Relaxed structures: P42/n Nb3Si(110) on R-3m B6P(10-11)

1 cell of Nb3Si(110) on 3 of B6P(10-11), with [001] along [1-10-1]; the film is strained by +2.4% and +0.4% in the plane and −0.9% along its normal. The learned potential PET-MAD placed the film on the substrate, for up to three pairs of terminations. DFT then relaxed up to 6 Å on each side of the interface, with the rest of the substrate held and the rest of the film rigid, and the same atoms of each slab alone.

The interface (144 B, 48 Nb, 24 P and 16 Si atoms), relaxed in r2SCAN+rVV10:
232
Lattice="5.2341 0 0 0.2464 14.7149 0 0 0 46.08" pbc="T T F"
P 1.048 4.36 7.037
P 2.875 9.265 7.037
P 4.702 14.17 7.037
B 3.554 2.469 7.826
B 0.147 7.374 7.826
B 1.974 12.279 7.826
B 2.199 1.526 7.883
B 4.026 6.431 7.883
B 0.619 11.336 7.883
B 3.708 0.77 8.234
B 2.019 3.204 8.235
B 0.3 5.675 8.234
B 3.846 8.109 8.235
B 2.127 10.58 8.234
B 0.438 13.014 8.235
B 4.657 2.037 9.108
B 3.535 3.653 9.108
B 1.25 6.941 9.108
B 5.362 8.558 9.108
B 3.077 11.846 9.108
B 1.955 13.463 9.108
B 2.183 0.376 9.18
B 1.116 1.918 9.179
B 4.01 5.281 9.18
B 2.943 6.823 9.179
B 0.602 10.186 9.18
B 4.769 11.728 9.179
B 3.676 0.843 10.013
B 2.073 3.152 10.014
B 0.269 5.748 10.013
B 3.9 8.057 10.014
B 2.096 10.653 10.013
B 0.493 12.962 10.014
B 3.642 2.53 10.477
B 0.235 7.434 10.477
B 2.062 12.339 10.477
B 2.183 1.517 10.662
B 4.01 6.422 10.662
B 0.603 11.327 10.662
P 1.09 4.393 11.067
P 2.917 9.298 11.067
P 4.743 14.203 11.067
P 4.639 3.222 11.954
P 1.231 8.127 11.954
P 3.058 13.032 11.954
B 1.724 1.198 12.325
B 3.551 6.103 12.325
B 5.378 11.008 12.325
B 0.253 0.176 12.533
B 2.08 5.081 12.533
B 3.907 9.986 12.533
B 0.229 1.857 13.001
B 3.647 4.471 13.001
B 2.055 6.762 13.001
B 0.24 9.376 13.001
B 3.882 11.667 13.001
B 2.066 14.281 13.001
B 2.794 0.799 13.813
B 1.724 2.339 13.813
B 4.621 5.704 13.813
B 3.551 7.244 13.813
B 1.214 10.609 13.813
B 5.378 12.149 13.813
B 4.513 0.641 13.934
B 2.176 4.006 13.934
B 1.106 5.546 13.934
B 4.003 8.911 13.934
B 2.933 10.451 13.934
B 0.595 13.816 13.934
B 0.253 1.874 14.746
B 3.671 4.488 14.746
B 2.08 6.779 14.746
B 0.264 9.393 14.746
B 3.907 11.684 14.746
B 2.091 14.298 14.746
B 1.82 1.264 15.214
B 3.647 6.169 15.214
B 0.24 11.074 15.214
B 0.349 0.242 15.422
B 2.176 5.147 15.422
B 4.003 10.052 15.422
P 4.496 3.123 15.794
P 1.088 8.028 15.794
P 2.915 12.933 15.794
P 2.812 1.953 16.691
P 4.639 6.858 16.691
P 1.231 11.763 16.691
B 1.724 4.834 17.063
B 3.551 9.739 17.063
B 5.378 14.644 17.063
B 0.253 3.812 17.271
B 2.08 8.717 17.271
B 3.907 13.622 17.271
B 3.636 0.588 17.739
B 1.82 3.202 17.739
B 0.229 5.493 17.739
B 3.647 8.107 17.739
B 2.055 10.398 17.739
B 0.24 13.012 17.739
B 5.131 1.07 18.551
B 2.794 4.435 18.551
B 1.724 5.975 18.551
B 4.621 9.34 18.551
B 3.551 10.88 18.551
B 1.214 14.245 18.551
B 0.349 2.737 18.672
B 4.513 4.277 18.672
B 2.176 7.642 18.672
B 1.106 9.182 18.672
B 4.003 12.547 18.672
B 2.933 14.087 18.672
B 3.66 0.605 19.484
B 1.845 3.219 19.484
B 0.253 5.51 19.484
B 3.671 8.124 19.484
B 2.08 10.415 19.484
B 0.264 13.029 19.484
B 1.82 4.9 19.952
B 3.647 9.805 19.952
B 5.474 14.71 19.952
B 0.349 3.878 20.16
B 2.176 8.783 20.16
B 4.003 13.688 20.16
P 2.673 1.851 20.52
P 4.501 6.765 20.515
P 1.091 11.666 20.537
P 0.998 0.678 21.441
P 2.815 5.606 21.404
P 4.632 10.494 21.441
B 5.131 3.56 21.796
B 1.715 8.476 21.8
B 3.549 13.364 21.838
B 3.675 2.532 21.984
B 0.248 7.449 21.992
B 2.077 12.358 22.022
B 3.632 4.236 22.429
B 1.82 6.85 22.446
B 5.248 1.926 22.494
B 0.214 9.126 22.484
B 3.652 11.726 22.526
B 2.059 14.044 22.526
B 5.139 4.705 23.245
B 0.946 3.204 23.312
B 2.763 8.083 23.289
B 1.704 9.587 23.331
B 4.607 12.98 23.335
B 3.769 1.439 23.372
B 2.67 3.028 23.351
B 0.348 6.352 23.359
B 4.476 7.885 23.382
B 2.148 11.258 23.416
B 1.075 12.839 23.387
B 3.565 14.488 23.365
B 3.669 4.287 24.155
B 1.83 6.862 24.185
B 0.206 9.081 24.222
B 5.24 1.955 24.271
B 3.665 11.74 24.297
B 2.071 14.059 24.307
B 3.674 2.592 24.718
B 5.181 3.679 24.72
B 1.76 8.494 24.747
B 0.273 7.398 24.837
B 2.055 12.345 24.793
B 3.628 13.424 24.823
P 2.796 5.604 25.227
P 4.49 10.243 25.392
P 1.103 0.838 25.481
Nb 1.895 3.442 26.042
Nb 1.976 10.301 26.338
Nb 4.567 12.292 26.748
Nb 4.277 0.172 26.828
Nb 4.707 5.773 26.786
Nb 1.942 7.326 26.789
Nb 1.922 13.322 26.847
Nb 4.439 2.751 26.85
Nb 4.601 8.985 27.681
Nb 1.688 1.447 27.952
Si 0.723 3.91 28.533
Si 0.801 11.159 28.537
Si 3.468 6.9 28.863
Nb 3.303 4.267 29.016
Si 3.266 14.158 28.974
Nb 3.377 11.466 29.06
Nb 0.779 6.468 29.317
Nb 0.627 13.684 29.333
Nb 2.037 9 29.421
Nb 4.435 1.648 29.584
Nb 4.524 8.653 30.857
Nb 1.95 1.281 30.956
Nb 0.701 3.965 31.169
Nb 0.579 11.317 31.183
Nb 3.129 6.11 31.326
Nb 3.501 13.407 31.41
Si 3.351 3.42 31.494
Si 3.16 10.767 31.488
Si 0.478 6.444 31.9
Si 0.923 13.811 31.9
Nb 4.651 1.373 32.505
Nb 1.804 8.721 32.495
Nb 4.603 4.433 33.631
Nb 1.953 11.781 33.635
Nb 2.062 2.78 33.721
Nb 4.444 10.149 33.716
Nb 2.018 0.125 33.898
Nb 4.404 7.496 33.894
Nb 1.859 5.846 33.981
Nb 4.762 13.208 33.979
Nb 4.686 1.56 35.075
Nb 1.784 8.91 35.065
Si 0.752 3.869 35.726
Si 0.548 11.216 35.725
Si 3.087 6.874 36.103
Si 3.577 14.239 36.106
Nb 3.345 4.266 36.232
Nb 3.199 11.64 36.217
Nb 0.503 6.353 36.518
Nb 0.91 13.691 36.525
Nb 2.006 1.69 36.602
Nb 4.455 9.047 36.593
Nb 4.463 1.246 37.929
Nb 1.985 8.612 37.94
Nb 0.676 3.919 38.331
Nb 0.62 11.284 38.331
Nb 3.44 6.061 38.524
Nb 3.177 13.419 38.523
Si 3.243 3.375 38.74
Si 3.276 10.735 38.72
Nb 1.675 1.215 39.179
Si 0.864 6.364 39.161
Nb 4.778 8.573 39.184
Si 0.523 13.737 39.17

The strained slab of P42/n Nb3Si(110) alone (48 Nb and 16 Si atoms), relaxed in r2SCAN+rVV10:
64
Lattice="5.2341 0 0 0.2464 14.7149 0 0 0 25.6" pbc="T T F"
Nb 2.009 4.324 6.453
Nb 4.582 0.275 6.631
Nb 4.54 2.78 6.618
Nb 2.331 9.932 6.621
Nb 4.753 12.291 6.642
Nb 2.167 12.988 6.742
Nb 4.855 5.659 6.838
Nb 2.229 7.479 6.787
Nb 1.945 1.5 7.6
Nb 4.935 8.883 7.61
Si 0.955 11.098 8.47
Si 0.75 3.702 8.56
Si 3.483 14.178 8.717
Nb 3.366 4.232 8.908
Si 3.705 6.93 8.861
Nb 3.579 11.495 8.941
Nb 1.033 6.275 9.108
Nb 0.873 13.674 9.11
Nb 4.617 1.598 9.438
Nb 2.205 8.966 9.487
Nb 2.113 1.332 10.736
Nb 4.727 8.685 10.754
Nb 0.906 3.995 11.12
Nb 0.777 11.374 11.076
Nb 3.68 13.447 11.221
Nb 3.309 6.099 11.26
Si 3.542 3.452 11.369
Si 3.351 10.798 11.363
Si 0.67 6.475 11.776
Si 1.114 13.842 11.776
Nb 4.843 1.404 12.38
Nb 1.996 8.752 12.37
Nb 4.794 4.464 13.506
Nb 2.144 11.813 13.51
Nb 2.254 2.811 13.596
Nb 4.636 10.18 13.591
Nb 2.21 0.157 13.773
Nb 4.596 7.528 13.769
Nb 2.051 5.877 13.856
Nb 4.953 13.239 13.854
Nb 1.976 8.941 14.941
Nb 4.877 1.591 14.95
Si 0.943 3.901 15.601
Si 0.74 11.247 15.6
Si 3.279 6.906 15.978
Si 3.768 14.271 15.981
Nb 3.536 4.298 16.107
Nb 3.391 11.671 16.092
Nb 0.694 6.384 16.393
Nb 1.101 13.723 16.4
Nb 2.197 1.722 16.477
Nb 4.646 9.078 16.468
Nb 4.655 1.277 17.804
Nb 2.176 8.643 17.815
Nb 0.868 3.951 18.206
Nb 0.812 11.315 18.206
Nb 3.632 6.093 18.399
Nb 3.368 13.45 18.398
Si 3.434 3.406 18.615
Si 3.468 10.767 18.596
Si 1.055 6.395 19.036
Si 0.715 13.768 19.045
Nb 1.867 1.246 19.054
Nb 4.969 8.604 19.059

The interface (144 B, 48 Nb, 24 P and 16 Si atoms), relaxed in r2SCAN+rVV10:
232
Lattice="5.2341 0 0 0.2464 14.7149 0 0 0 46.08" pbc="T T F"
P 1.048 4.36 7.09
P 2.875 9.265 7.09
P 4.702 14.17 7.09
B 2.199 1.526 7.936
B 3.554 2.469 7.88
B 4.026 6.431 7.936
B 0.147 7.374 7.88
B 0.619 11.336 7.936
B 1.974 12.279 7.88
B 3.708 0.77 8.287
B 2.019 3.204 8.289
B 0.3 5.675 8.287
B 3.846 8.109 8.289
B 2.127 10.58 8.287
B 0.438 13.014 8.289
B 2.183 0.376 9.234
B 1.116 1.918 9.233
B 4.657 2.037 9.161
B 3.535 3.653 9.162
B 4.01 5.281 9.234
B 2.943 6.823 9.233
B 1.25 6.941 9.161
B 5.362 8.558 9.162
B 0.602 10.186 9.234
B 4.769 11.728 9.233
B 3.077 11.846 9.161
B 1.955 13.463 9.162
B 3.676 0.843 10.067
B 2.073 3.152 10.068
B 0.269 5.748 10.067
B 3.9 8.057 10.068
B 2.096 10.653 10.067
B 0.493 12.962 10.068
B 3.642 2.53 10.531
B 0.235 7.434 10.531
B 2.062 12.339 10.531
B 2.183 1.517 10.715
B 4.01 6.422 10.715
B 0.603 11.327 10.715
P 1.09 4.393 11.121
P 2.917 9.298 11.121
P 4.743 14.203 11.121
P 4.639 3.222 12.007
P 1.231 8.127 12.007
P 3.058 13.032 12.007
B 1.724 1.198 12.379
B 3.551 6.103 12.379
B 5.378 11.008 12.379
B 0.253 0.176 12.587
B 2.08 5.081 12.587
B 3.907 9.986 12.587
B 0.229 1.857 13.055
B 3.647 4.471 13.055
B 2.055 6.762 13.055
B 0.24 9.376 13.055
B 3.882 11.667 13.055
B 2.066 14.281 13.055
B 2.794 0.799 13.866
B 1.724 2.339 13.866
B 4.621 5.704 13.866
B 3.551 7.244 13.866
B 1.214 10.609 13.866
B 5.378 12.149 13.866
B 4.513 0.641 13.988
B 2.176 4.006 13.988
B 1.106 5.546 13.988
B 4.003 8.911 13.988
B 2.933 10.451 13.988
B 0.595 13.816 13.988
B 0.253 1.874 14.8
B 3.671 4.488 14.8
B 2.08 6.779 14.8
B 0.264 9.393 14.8
B 3.907 11.684 14.8
B 2.091 14.298 14.8
B 1.82 1.264 15.268
B 3.647 6.169 15.268
B 0.24 11.074 15.268
B 0.349 0.242 15.476
B 2.176 5.147 15.476
B 4.003 10.052 15.476
P 4.496 3.123 15.847
P 1.088 8.028 15.847
P 2.915 12.933 15.847
P 2.812 1.953 16.745
P 4.639 6.858 16.745
P 1.231 11.763 16.745
B 1.724 4.834 17.117
B 3.551 9.739 17.117
B 5.378 14.644 17.117
B 0.253 3.812 17.325
B 2.08 8.717 17.325
B 3.907 13.622 17.325
B 3.636 0.588 17.793
B 1.82 3.202 17.793
B 0.229 5.493 17.793
B 3.647 8.107 17.793
B 2.055 10.398 17.793
B 0.24 13.012 17.793
B 5.131 1.07 18.604
B 2.794 4.435 18.604
B 1.724 5.975 18.604
B 4.621 9.34 18.604
B 3.551 10.88 18.604
B 1.214 14.245 18.604
B 0.349 2.737 18.726
B 4.513 4.277 18.726
B 2.176 7.642 18.726
B 1.106 9.182 18.726
B 4.003 12.547 18.726
B 2.933 14.087 18.726
B 3.66 0.605 19.538
B 1.845 3.219 19.538
B 0.253 5.51 19.538
B 3.671 8.124 19.538
B 2.08 10.415 19.538
B 0.264 13.029 19.538
B 1.82 4.9 20.006
B 3.647 9.805 20.006
B 5.474 14.71 20.006
B 0.349 3.878 20.213
B 2.176 8.783 20.213
B 4.003 13.688 20.213
P 2.676 1.853 20.573
P 4.486 6.759 20.582
P 1.102 11.67 20.575
P 1.002 0.684 21.489
P 2.79 5.592 21.5
P 4.649 10.499 21.479
B 5.124 3.57 21.859
B 1.696 8.472 21.863
B 3.583 13.369 21.867
B 3.665 2.534 22.043
B 2.113 12.349 22.043
B 0.223 7.468 22.055
B 5.243 1.946 22.524
B 3.615 4.208 22.524
B 3.677 11.732 22.543
B 1.786 6.84 22.568
B 0.21 9.154 22.556
B 2.089 14.035 22.553
B 3.783 1.436 23.425
B 2.657 2.984 23.423
B 0.947 3.189 23.365
B 5.096 4.698 23.37
B 0.269 6.388 23.448
B 4.45 7.936 23.43
B 2.736 8.117 23.35
B 1.72 9.602 23.358
B 2.196 11.257 23.426
B 1.135 12.797 23.427
B 4.655 12.978 23.357
B 3.62 14.48 23.36
B 0.034 1.97 24.278
B 3.612 4.184 24.274
B 1.77 6.908 24.335
B 0.21 9.169 24.325
B 3.719 11.739 24.295
B 2.138 14.019 24.307
B 5.21 3.684 24.819
B 1.769 8.567 24.825
B 3.712 13.408 24.829
B 3.658 2.459 24.856
B 0.189 7.512 24.876
B 2.181 12.36 24.855
P 0.981 0.665 25.301
P 2.674 5.508 25.28
P 4.575 10.466 25.473
Nb 1.957 10.459 26.415
Nb 0.53 13.17 26.487
Nb 0.491 5.677 26.601
Nb 3.329 7.913 26.623
Nb 2.973 0.684 26.797
Nb 4.345 3.179 26.944
Si 3.186 12.765 27.113
Si 3.13 5.452 27.449
Si 0.717 8.267 27.382
Si 0.329 0.931 27.534
Nb 4.593 10.576 27.964
Nb 1.688 3.199 28.132
Nb 4.655 13.556 29.123
Nb 1.656 6.306 29.23
Nb 2.006 11.859 29.258
Nb 4.282 4.508 29.449
Nb 4.438 7.592 29.387
Nb 2.007 9.242 29.429
Nb 1.722 0.196 29.495
Nb 4.229 1.837 29.556
Nb 1.61 3.313 30.736
Nb 4.659 10.678 30.664
Si 0.36 5.593 31.333
Si 0.766 12.944 31.26
Si 2.891 1.257 31.685
Si 3.33 8.619 31.688
Nb 2.987 5.97 31.768
Nb 3.361 13.319 31.768
Nb 0.304 0.713 32.001
Nb 0.671 8.057 31.999
Nb 4.307 3.376 32.258
Nb 1.965 10.741 32.267
Nb 1.839 3.043 33.64
Nb 4.425 10.396 33.627
Nb 0.61 5.707 33.889
Nb 0.483 13.083 33.891
Nb 3.156 0.449 34.124
Nb 3.026 7.825 34.121
Si 3.252 5.172 34.207
Si 3.061 12.518 34.201
Si 0.578 0.848 34.614
Si 0.38 8.196 34.614
Nb 4.555 3.133 35.197
Nb 1.703 10.482 35.181
Nb 4.485 6.178 36.313
Nb 1.874 13.537 36.319
Nb 1.914 4.596 36.433
Nb 4.403 11.969 36.422
Nb 1.959 1.86 36.637
Nb 4.26 9.233 36.622
Nb 4.451 0.304 36.728
Nb 1.722 7.657 36.73
Nb 1.728 10.713 37.845
Nb 4.532 3.36 37.869
Si 0.589 5.683 38.495
Si 0.525 13.027 38.506
Nb 3.197 6.086 38.722
Nb 3.158 13.458 38.712
Nb 0.629 0.86 38.984
Nb 0.333 8.234 38.98
Si 2.943 8.666 39.041
Nb 4.366 10.85 39.046
Si 3.259 1.309 39.053
Nb 1.906 3.504 39.072

The strained slab of P42/n Nb3Si(110) alone (48 Nb and 16 Si atoms), relaxed in r2SCAN+rVV10:
64
Lattice="5.2341 0 0 0.2464 14.7149 0 0 0 25.6" pbc="T T F"
Nb 4.275 2.953 6.626
Nb 2.047 10.309 6.647
Si 2.879 5.118 6.72
Si 3.5 12.47 6.723
Nb 0.279 5.549 6.78
Nb 0.874 12.893 6.786
Nb 2.971 0.342 7.077
Nb 3.273 7.705 7.074
Si 0.36 0.774 7.185
Si 0.657 8.133 7.194
Nb 1.61 3.065 7.867
Nb 4.714 10.427 7.885
Nb 1.703 6.13 9.007
Nb 4.713 13.494 9.005
Nb 4.193 4.568 9.112
Nb 2.184 11.913 9.123
Nb 4.246 1.846 9.306
Nb 2.027 9.185 9.318
Nb 1.672 0.264 9.429
Nb 4.558 7.614 9.424
Nb 1.615 3.316 10.566
Nb 4.715 10.68 10.582
Si 0.346 5.58 11.125
Si 0.813 12.945 11.125
Si 2.917 1.281 11.542
Si 3.356 8.644 11.545
Nb 3.014 5.994 11.625
Nb 3.388 13.343 11.624
Nb 0.331 0.737 11.857
Nb 0.697 8.081 11.856
Nb 4.333 3.401 12.115
Nb 1.991 10.765 12.124
Nb 1.866 3.067 13.497
Nb 4.452 10.421 13.484
Nb 0.637 5.732 13.746
Nb 0.51 13.107 13.747
Nb 3.183 0.473 13.98
Nb 3.053 7.85 13.978
Si 3.279 5.196 14.064
Si 3.087 12.542 14.058
Si 0.605 0.872 14.47
Si 0.406 8.22 14.47
Nb 1.73 10.506 15.038
Nb 4.582 3.157 15.054
Nb 4.511 6.203 16.17
Nb 1.901 13.562 16.175
Nb 1.94 4.62 16.289
Nb 4.43 11.994 16.279
Nb 1.985 1.884 16.493
Nb 4.287 9.257 16.479
Nb 4.477 0.329 16.585
Nb 1.749 7.681 16.586
Nb 4.559 3.384 17.726
Nb 1.755 10.737 17.701
Si 0.616 5.707 18.351
Si 0.551 13.051 18.363
Nb 3.224 6.111 18.578
Nb 3.184 13.482 18.569
Nb 0.655 0.884 18.841
Nb 0.359 8.258 18.836
Si 3.285 1.333 18.91
Nb 1.932 3.528 18.929
Si 2.97 8.691 18.897
Nb 4.393 10.875 18.903
